Relaxed structures: P-6m2 GaSe(0001) on P63mc GaN(0001)A

3 cells of GaSe(0001) on 4 of GaN(0001)A, with [1-100] along [11-20]; the film is strained by −2.3% and −2.3% in the plane and +1.5% along its normal. The learned potential PET-MAD placed the film on the substrate, for up to three pairs of terminations. DFT then relaxed up to 6 Å on each side of the interface, with the rest of the substrate held and the rest of the film rigid, and the same atoms of each slab alone.

The interface (60 Ga, 36 N and 24 Se atoms), relaxed in r2SCAN+rVV10:
120
Lattice="6.3647 0 0 -3.1824 5.512 0 0 0 67.2" pbc="T T F"
N 1.593 0.886 7.083
N -0.026 3.689 7.085
N 3.21 3.69 7.083
Ga -1.589 4.594 7.628
Ga 0.217 1.96 7.691
Ga 2.969 1.961 7.689
Ga 1.592 4.343 7.69
N -0.011 1.831 9.624
N 3.195 1.831 9.623
N -1.59 4.594 9.647
N 1.592 4.606 9.623
Ga 1.593 0.893 10.258
Ga 4.774 0.918 10.256
Ga -0.022 3.688 10.257
Ga 3.207 3.688 10.258
N 1.591 0.919 12.206
N 4.774 0.919 12.206
N 0 3.675 12.206
N 3.182 3.675 12.206
Ga 0 1.837 12.845
Ga 3.182 1.837 12.845
Ga -1.591 4.593 12.845
Ga 1.591 4.593 12.845
N 0 1.837 14.798
N 3.182 1.837 14.798
N -1.591 4.593 14.798
N 1.591 4.593 14.798
Ga 1.591 0.919 15.437
Ga 4.774 0.919 15.437
Ga 0 3.675 15.437
Ga 3.182 3.675 15.437
N 1.591 0.919 17.389
N 4.774 0.919 17.389
N 0 3.675 17.389
N 3.182 3.675 17.389
Ga 0 1.837 18.028
Ga 3.182 1.837 18.028
Ga -1.591 4.593 18.028
Ga 1.591 4.593 18.028
N 0 1.837 19.981
N 3.182 1.837 19.981
N -1.591 4.593 19.981
N 1.591 4.593 19.981
Ga 1.591 0.919 20.62
Ga 4.774 0.919 20.62
Ga 0 3.675 20.62
Ga 3.182 3.675 20.62
N 1.591 0.919 22.572
N 4.774 0.919 22.572
N 0 3.675 22.572
N 3.182 3.675 22.572
Ga 0 1.837 23.211
Ga 3.182 1.837 23.211
Ga -1.591 4.593 23.211
Ga 1.591 4.593 23.211
N 0.005 1.846 25.16
N 3.175 1.835 25.169
N -1.588 4.615 25.166
N 1.591 4.587 25.174
Ga 1.578 0.932 25.828
Ga 4.782 0.926 25.767
Ga -0.017 3.674 25.805
Ga 3.202 3.675 25.775
N 4.789 0.935 27.699
N 3.231 3.674 27.732
N 1.566 0.949 27.822
N -0.027 3.681 27.757
Ga 3.195 1.833 28.338
Ga 1.609 4.616 28.257
Ga -1.582 4.619 28.442
Ga -0.036 1.86 28.536
N -0.52 1.683 30.391
Se 1.621 3.646 30.413
Se 4.083 1.344 30.708
Se -1.775 4.64 30.946
Ga 0.641 1.286 31.882
Ga 0.327 4.839 32.011
Ga 2.793 2.62 32.27
Ga 0.074 1.224 34.315
Ga 3.322 3.111 34.517
Ga 0.153 4.916 34.467
Se 4.364 1.247 35.634
Se 1.182 3.084 35.634
Se -2.001 4.922 35.634
Se 0.119 1.248 38.956
Se 3.302 3.086 38.956
Se 0.119 4.923 38.956
Ga 2.241 1.248 40.145
Ga -0.942 3.085 40.145
Ga 2.241 4.923 40.145
Ga 2.239 1.239 42.571
Ga -0.944 3.076 42.571
Ga 2.239 4.914 42.571
Se 0.117 1.239 43.77
Se 3.299 3.076 43.77
Se 0.117 4.914 43.77
Se 4.37 1.245 47.089
Se 1.188 3.083 47.089
Se -1.994 4.92 47.089
Ga 0.127 1.245 48.28
Ga 3.31 3.082 48.28
Ga 0.127 4.92 48.28
Ga 0.121 1.247 50.711
Ga 3.304 3.084 50.711
Ga 0.121 4.922 50.711
Se 4.364 1.247 51.91
Se 1.182 3.084 51.91
Se -2.001 4.922 51.91
Se 0.119 1.248 55.231
Se 3.302 3.086 55.231
Se 0.119 4.923 55.231
Ga 2.242 1.248 56.427
Ga -0.94 3.086 56.427
Ga 2.242 4.923 56.427
Ga 2.241 1.246 58.863
Ga -0.942 3.083 58.863
Ga 2.241 4.92 58.863
Se 0.12 1.247 60.061
Se 3.302 3.084 60.061
Se 0.12 4.921 60.061

The strained slab of P-6m2 GaSe(0001) alone (24 Ga and 24 Se atoms), relaxed in r2SCAN+rVV10:
48
Lattice="6.3647 0 0 -3.1824 5.512 0 0 0 43.2" pbc="T T F"
Se 4.682 1.77 6.976
Se 1.499 3.607 6.976
Se -1.683 5.445 6.976
Ga 0.439 1.77 8.167
Ga 3.621 3.607 8.167
Ga 0.439 5.444 8.167
Ga 0.433 1.772 10.598
Ga 3.615 3.609 10.598
Ga 0.433 5.447 10.598
Se 4.675 1.772 11.797
Se 1.493 3.609 11.797
Se -1.69 5.447 11.797
Se 0.43 1.773 15.118
Se 3.613 3.611 15.118
Se 0.431 5.448 15.118
Ga 2.552 1.773 16.308
Ga -0.63 3.61 16.308
Ga 2.552 5.447 16.308
Ga 2.55 1.764 18.734
Ga -0.632 3.601 18.734
Ga 2.55 5.439 18.734
Se 0.428 1.764 19.933
Se 3.61 3.601 19.933
Se 0.428 5.439 19.933
Se 4.682 1.77 23.252
Se 1.499 3.607 23.252
Se -1.683 5.445 23.252
Ga 0.439 1.77 24.442
Ga 3.621 3.607 24.442
Ga 0.439 5.444 24.442
Ga 0.433 1.772 26.874
Ga 3.615 3.609 26.874
Ga 0.433 5.447 26.874
Se 4.675 1.772 28.072
Se 1.493 3.609 28.072
Se -1.69 5.447 28.072
Se 0.43 1.773 31.394
Se 3.613 3.611 31.394
Se 0.431 5.448 31.394
Ga 2.553 1.773 32.59
Ga -0.629 3.61 32.59
Ga 2.553 5.448 32.59
Ga 2.552 1.771 35.026
Ga -0.63 3.608 35.026
Ga 2.552 5.445 35.026
Se 0.431 1.772 36.224
Se 3.614 3.609 36.224
Se 0.431 5.446 36.224

The interface (60 Ga, 36 N and 24 Se atoms), relaxed in r2SCAN+rVV10:
120
Lattice="6.3647 0 0 -3.1824 5.512 0 0 0 67.2" pbc="T T F"
N 1.593 0.886 7.088
N -0.026 3.689 7.089
N 3.21 3.69 7.088
Ga -1.589 4.594 7.632
Ga 0.217 1.96 7.695
Ga 2.969 1.961 7.693
Ga 1.592 4.343 7.694
N -0.011 1.831 9.628
N 3.195 1.831 9.627
N 1.592 4.606 9.627
N -1.59 4.594 9.651
Ga 1.593 0.893 10.262
Ga 4.774 0.918 10.261
Ga -0.022 3.688 10.262
Ga 3.207 3.688 10.262
N 1.591 0.919 12.211
N 4.774 0.919 12.211
N 0 3.675 12.211
N 3.182 3.675 12.211
Ga 0 1.837 12.85
Ga 3.182 1.837 12.85
Ga -1.591 4.593 12.85
Ga 1.591 4.593 12.85
N 0 1.837 14.802
N 3.182 1.837 14.802
N -1.591 4.593 14.802
N 1.591 4.593 14.802
Ga 1.591 0.919 15.441
Ga 4.774 0.919 15.441
Ga 0 3.675 15.441
Ga 3.182 3.675 15.441
N 1.591 0.919 17.393
N 4.774 0.919 17.393
N 0 3.675 17.393
N 3.182 3.675 17.393
Ga 0 1.837 18.032
Ga 3.182 1.837 18.032
Ga -1.591 4.593 18.032
Ga 1.591 4.593 18.032
N 0 1.837 19.985
N 3.182 1.837 19.985
N -1.591 4.593 19.985
N 1.591 4.593 19.985
Ga 1.591 0.919 20.624
Ga 4.774 0.919 20.624
Ga 0 3.675 20.624
Ga 3.182 3.675 20.624
N 1.591 0.919 22.576
N 4.774 0.919 22.576
N 0 3.675 22.576
N 3.182 3.675 22.576
Ga 0 1.837 23.215
Ga 3.182 1.837 23.215
Ga -1.591 4.593 23.215
Ga 1.591 4.593 23.215
N 0.015 1.855 25.17
N 3.188 1.853 25.177
N -1.571 4.623 25.18
N 1.604 4.599 25.176
Ga 1.596 0.948 25.822
Ga 4.79 0.934 25.773
Ga 0.009 3.684 25.809
Ga 3.21 3.694 25.783
N 4.794 0.945 27.706
N 3.243 3.711 27.75
N 1.597 0.975 27.817
N 0.018 3.69 27.769
Ga 3.22 1.871 28.349
Ga 1.63 4.635 28.328
Ga -1.544 4.636 28.397
Ga -0.023 1.859 28.502
N -0.449 1.68 30.353
Se 1.671 3.723 30.578
Se 4.16 1.56 30.738
Se -1.534 4.96 30.895
Ga 0.758 1.622 31.892
Ga 3.457 3.391 32.164
Ga 0.55 5.148 32.178
Ga -0.058 1.485 34.288
Ga 3.153 3.361 34.539
Ga -0.017 5.21 34.536
Se 4.215 1.526 35.657
Se 1.033 3.364 35.657
Se -2.15 5.201 35.657
Se 2.104 1.532 38.976
Se -1.078 3.37 38.976
Se 2.104 5.207 38.976
Ga 4.226 1.532 40.167
Ga 1.044 3.369 40.167
Ga -2.139 5.207 40.167
Ga 4.22 1.534 42.598
Ga 1.038 3.371 42.598
Ga -2.145 5.209 42.598
Se 2.098 1.534 43.796
Se -1.085 3.371 43.796
Se 2.098 5.209 43.796
Se 4.218 1.536 47.118
Se 1.036 3.373 47.118
Se -2.147 5.21 47.118
Ga -0.025 1.535 48.307
Ga 3.157 3.372 48.307
Ga -0.025 5.21 48.307
Ga -0.027 1.526 50.734
Ga 3.155 3.364 50.734
Ga -0.027 5.201 50.734
Se 4.215 1.526 51.933
Se 1.033 3.364 51.933
Se -2.15 5.201 51.933
Se 2.104 1.532 55.252
Se -1.078 3.37 55.252
Se 2.104 5.207 55.252
Ga 4.227 1.532 56.446
Ga 1.045 3.369 56.446
Ga -2.138 5.206 56.446
Ga 4.226 1.529 58.882
Ga 1.043 3.366 58.882
Ga -2.139 5.204 58.882
Se 2.105 1.53 60.079
Se -1.077 3.367 60.079
Se 2.105 5.205 60.079

The strained slab of P-6m2 GaSe(0001) alone (24 Ga and 24 Se atoms), relaxed in r2SCAN+rVV10:
48
Lattice="6.3647 0 0 -3.1824 5.512 0 0 0 43.2" pbc="T T F"
Se 4.67 1.771 6.975
Se 1.488 3.608 6.975
Se -1.695 5.445 6.975
Ga 0.426 1.77 8.172
Ga 3.608 3.607 8.172
Ga 0.426 5.445 8.172
Ga 0.427 1.773 10.608
Ga 3.609 3.61 10.608
Ga 0.427 5.447 10.608
Se 4.669 1.773 11.804
Se 1.487 3.611 11.804
Se -1.695 5.448 11.804
Se 2.558 1.78 15.122
Se -0.624 3.617 15.122
Se 2.558 5.454 15.122
Ga 4.68 1.779 16.313
Ga 1.498 3.617 16.313
Ga -1.685 5.454 16.313
Ga 4.674 1.781 18.744
Ga 1.492 3.619 18.744
Ga -1.691 5.456 18.744
Se 2.552 1.781 19.943
Se -0.63 3.619 19.943
Se 2.552 5.456 19.943
Se 4.672 1.783 23.265
Se 1.49 3.62 23.265
Se -1.693 5.457 23.265
Ga 0.429 1.782 24.454
Ga 3.611 3.62 24.454
Ga 0.429 5.457 24.454
Ga 0.427 1.773 26.88
Ga 3.609 3.611 26.88
Ga 0.427 5.448 26.88
Se 4.669 1.773 28.079
Se 1.487 3.611 28.079
Se -1.695 5.448 28.079
Se 2.558 1.78 31.398
Se -0.624 3.617 31.398
Se 2.558 5.454 31.398
Ga 4.681 1.779 32.593
Ga 1.499 3.616 32.593
Ga -1.684 5.454 32.593
Ga 4.68 1.776 35.028
Ga 1.498 3.614 35.028
Ga -1.685 5.451 35.028
Se 2.559 1.777 36.225
Se -0.623 3.615 36.225
Se 2.559 5.452 36.225

The interface (60 Ga, 36 N and 24 Se atoms), relaxed in r2SCAN+rVV10:
120
Lattice="6.3647 0 0 -3.1824 5.512 0 0 0 69.12" pbc="T T F"
Ga 3.207 3.675 6.962
N 3.183 3.672 8.894
N 1.587 0.918 9.041
N 4.774 0.918 9.04
N -0.002 3.671 9.042
Ga -0.001 1.836 9.435
Ga 3.182 1.805 9.486
Ga -1.565 4.608 9.487
Ga 1.565 4.607 9.484
N 0.001 1.837 11.499
N 3.183 1.847 11.495
N -1.599 4.588 11.495
N 1.6 4.588 11.494
Ga 1.589 0.92 12.067
Ga 4.778 0.92 12.067
Ga 0.001 3.671 12.067
Ga 3.183 3.675 12.091
N 1.591 0.919 14.051
N 4.774 0.919 14.051
N 0 3.675 14.051
N 3.182 3.675 14.051
Ga 0 1.837 14.69
Ga 3.182 1.837 14.69
Ga -1.591 4.593 14.69
Ga 1.591 4.593 14.69
N 0 1.837 16.642
N 3.182 1.837 16.642
N -1.591 4.593 16.642
N 1.591 4.593 16.642
Ga 1.591 0.919 17.281
Ga 4.774 0.919 17.281
Ga 0 3.675 17.281
Ga 3.182 3.675 17.281
N 1.591 0.919 19.233
N 4.774 0.919 19.233
N 0 3.675 19.233
N 3.182 3.675 19.233
Ga 0 1.837 19.873
Ga 3.182 1.837 19.873
Ga -1.591 4.593 19.873
Ga 1.591 4.593 19.873
N 0 1.837 21.825
N 3.182 1.837 21.825
N -1.591 4.593 21.825
N 1.591 4.593 21.825
Ga 1.591 0.919 22.464
Ga 4.774 0.919 22.464
Ga 0 3.675 22.464
Ga 3.182 3.675 22.464
N 1.591 0.919 24.416
N 4.774 0.919 24.416
N 0 3.675 24.416
N 3.182 3.675 24.416
Ga 0 1.837 25.055
Ga 3.182 1.837 25.055
Ga -1.591 4.593 25.055
Ga 1.591 4.593 25.055
N -0.001 1.839 27.017
N 3.183 1.84 27.017
N -1.592 4.583 27.015
N 1.59 4.59 26.987
Ga 1.591 0.91 27.563
Ga 4.773 0.879 27.667
Ga 0.032 3.695 27.686
Ga 3.149 3.696 27.688
N 1.59 0.906 29.624
N 4.772 0.899 29.605
N 0.017 3.679 29.629
N 3.163 3.682 29.63
Ga -0.042 1.857 29.882
Ga 3.224 1.861 29.882
Ga -1.592 4.53 29.943
Se 4.809 0.788 32.904
Se 1.623 2.631 32.893
Se -1.563 4.472 32.942
Ga 0.555 0.818 34.121
Ga 3.737 2.605 34.114
Ga 0.581 4.466 34.104
Ga 0.564 0.787 36.545
Ga 3.744 2.626 36.542
Ga 0.564 4.459 36.537
Se 4.806 0.786 37.734
Se 1.624 2.623 37.734
Se -1.558 4.461 37.734
Se 0.562 0.787 41.056
Se 3.744 2.625 41.056
Se 0.561 4.462 41.056
Ga 2.683 0.787 42.245
Ga -0.499 2.624 42.245
Ga 2.683 4.462 42.245
Ga 2.681 0.778 44.672
Ga -0.501 2.615 44.672
Ga 2.681 4.453 44.672
Se 0.559 0.778 45.871
Se 3.741 2.615 45.871
Se 0.559 4.453 45.871
Se 4.813 0.784 49.19
Se 1.63 2.622 49.19
Se -1.552 4.459 49.19
Ga 0.57 0.784 50.38
Ga 3.752 2.621 50.38
Ga 0.57 4.459 50.38
Ga 0.564 0.786 52.812
Ga 3.746 2.623 52.812
Ga 0.564 4.461 52.812
Se 4.806 0.786 54.01
Se 1.624 2.623 54.01
Se -1.558 4.461 54.01
Se 0.562 0.787 57.332
Se 3.744 2.625 57.332
Se 0.561 4.462 57.332
Ga 2.684 0.787 58.527
Ga -0.498 2.625 58.527
Ga 2.684 4.462 58.527
Ga 2.683 0.785 60.964
Ga -0.499 2.622 60.964
Ga 2.683 4.46 60.964
Se 0.562 0.786 62.161
Se 3.745 2.623 62.161
Se 0.562 4.46 62.161
